Relaxed structures: C2/c Cu6Sn5(110) on P63/mmc Ta4AlC3(0001)

2 cells of Cu6Sn5(110) on 15 of Ta4AlC3(0001), with [001] along [1-210]; the film is strained by +3.7% and −4.8% in the plane and +1.0% along its normal. The learned potential PET-MAD placed the film on the substrate, for up to three pairs of terminations. DFT then relaxed up to 6 Å on each side of the interface, with the rest of the substrate held and the rest of the film rigid, and the same atoms of each slab alone.

The strained slab of C2/c Cu6Sn5(110) alone (48 Cu and 40 Sn atoms), relaxed in r2SCAN+rVV10:
88
Lattice="-4.6777 -8.102 0 10.9146 -8.102 0 0 0 25.6" pbc="T T F"
Sn 5.195 -12.773 7.054
Sn -0.263 -8.723 7.053
Sn 2.338 -11.479 7.482
Sn -3.119 -7.427 7.483
Sn 6.924 -7.044 7.865
Sn 1.466 -2.993 7.866
Cu 5.034 -15.263 8.02
Cu 7.112 -11.299 8.037
Cu -0.423 -11.212 8.02
Cu 1.655 -7.248 8.037
Sn 8.752 -9.521 8.814
Sn 3.406 -8.975 8.787
Sn 3.294 -5.471 8.814
Sn -2.051 -4.923 8.787
Cu 6.069 -9.233 9.077
Cu 0.612 -5.182 9.077
Cu 3.672 -13.371 9.193
Cu -1.786 -9.319 9.193
Cu 5.776 -4.886 9.259
Cu 0.319 -0.834 9.259
Sn 5.505 -11.707 9.967
Sn 0.048 -7.656 9.967
Cu 5.123 -7.188 10.164
Cu -0.334 -3.137 10.164
Cu 2.765 -11.252 10.254
Cu -2.692 -7.201 10.255
Sn 5.5 -14.836 10.585
Sn 0.043 -10.785 10.585
Cu 4.541 -9.478 11.184
Cu -0.917 -5.427 11.184
Cu 7.399 -13.167 11.302
Cu 1.942 -9.116 11.302
Cu 9.728 -9.2 11.413
Cu 4.271 -5.148 11.413
Sn 7.074 -8.755 11.52
Sn 7.026 -5.602 11.483
Sn 1.616 -4.704 11.52
Sn 1.568 -1.551 11.483
Sn 8.955 -11.437 12.489
Cu 6.221 -11.154 12.46
Sn 3.498 -7.386 12.489
Cu 0.764 -7.103 12.46
Cu 8.732 -7.217 12.796
Cu 3.275 -3.166 12.796
Sn 3.333 -11.002 12.923
Sn -2.124 -6.951 12.923
Sn 5.929 -13.53 13.55
Sn 0.471 -9.479 13.55
Cu 5.183 -9.228 13.729
Cu -0.274 -5.177 13.729
Sn 4.985 -4.97 13.994
Sn -0.472 -0.919 13.994
Cu 3.052 -13.348 14.063
Cu -2.405 -9.297 14.063
Sn 7.005 -10.795 15
Sn 6.867 -7.632 14.97
Sn 1.548 -6.744 15
Sn 1.41 -3.581 14.97
Cu 4.245 -7.253 15.064
Cu -1.212 -3.202 15.064
Cu 1.861 -11.361 15.208
Cu -3.596 -7.311 15.208
Cu 4.716 -14.996 15.28
Cu -0.741 -10.945 15.28
Sn 3.713 -9.715 15.989
Sn -1.744 -5.664 15.989
Cu 6.503 -13.25 16.221
Cu 1.045 -9.199 16.221
Cu 8.824 -9.189 16.232
Cu 3.366 -5.138 16.232
Sn 3.867 -12.78 16.594
Sn -1.591 -8.729 16.594
Cu 8.166 -11.627 17.243
Cu 2.709 -7.576 17.243
Cu 5.694 -11.117 17.274
Cu 0.236 -7.066 17.274
Cu 7.81 -7.137 17.435
Cu 2.353 -3.086 17.435
Sn 5.779 -15.419 17.71
Sn 0.321 -11.368 17.71
Sn 5.106 -6.7 17.662
Sn -0.351 -2.649 17.662
Cu 2.085 -13.071 18.305
Cu 4.663 -9.125 18.281
Cu -3.373 -9.02 18.305
Cu -0.794 -5.074 18.281
Sn 7.264 -9.446 18.539
Sn 1.807 -5.395 18.539
